Relaxed crystal structures

Ga2Al2O5 (C2/c), relaxed in HSE06:
{"group": "C2/c", "cell": {"a": 18.894, "b": 5.491, "c": 4.993, "beta": 107.46}, "sites": [["Ga", "8f", 0.8139, 0.1797, 0.1014], ["Al", "8f", 0.9109, 0.6674, 0.2093], ["O", "8f", 0.8448, 0.1242, 0.4934], ["O", "8f", 0.8844, 0.6129, 0.5179], ["O", "4e", 0, 0.7368, 0.25]]}

Ga4O5 (C2/c), relaxed in HSE06:
{"group": "C2/c", "cell": {"a": 19.263, "b": 5.571, "c": 5.081, "beta": 107.52}, "sites": [["Ga", "8f", 0.8123, 0.1783, 0.1015], ["Ga", "8f", 0.9107, 0.6748, 0.2139], ["O", "8f", 0.8409, 0.1197, 0.4853], ["O", "8f", 0.8841, 0.6213, 0.5322], ["O", "4e", 0, 0.7677, 0.25]]}

GaO (R-3), relaxed in r2SCAN:
{"group": "R-3", "cell": {"a": 14.504, "c": 3.056}, "sites": [["Ga", "18f", 0.2378, 0.1078, 0.2273], ["O", "18f", 0.1618, 0.1824, 0.2721]]}

Ga4Al2O7 (Cmc21), relaxed in HSE06:
{"group": "Cmc2_1", "cell": {"a": 26.402, "b": 5.497, "c": 5.014}, "sites": [["Ga", "8b", 0.127, 0.1769, 0.3127], ["Ga", "8b", 0.214, 0.3147, 0.2481], ["Al", "8b", 0.0611, 0.6658, 0.3108], ["O", "8b", 0.1054, 0.1242, 0.6674], ["O", "8b", 0.0797, 0.6124, 0.648], ["O", "8b", 0.2331, 0.3783, 0.8917], ["O", "4a", 0, 0.7324, 0.2534]]}

GaAlO2 (Pna21), relaxed in r2SCAN:
{"group": "Pna2_1", "cell": {"a": 5.581, "b": 8.395, "c": 4.858}, "sites": [["Ga", "4a", 0.4289, -0.0196, 0.44], ["Al", "4a", 0.0089, 0.1292, 0.1159], ["O", "4a", 0.0794, 0.0449, 0.4345], ["O", "4a", 0.232, 0.2712, 1.048]]}
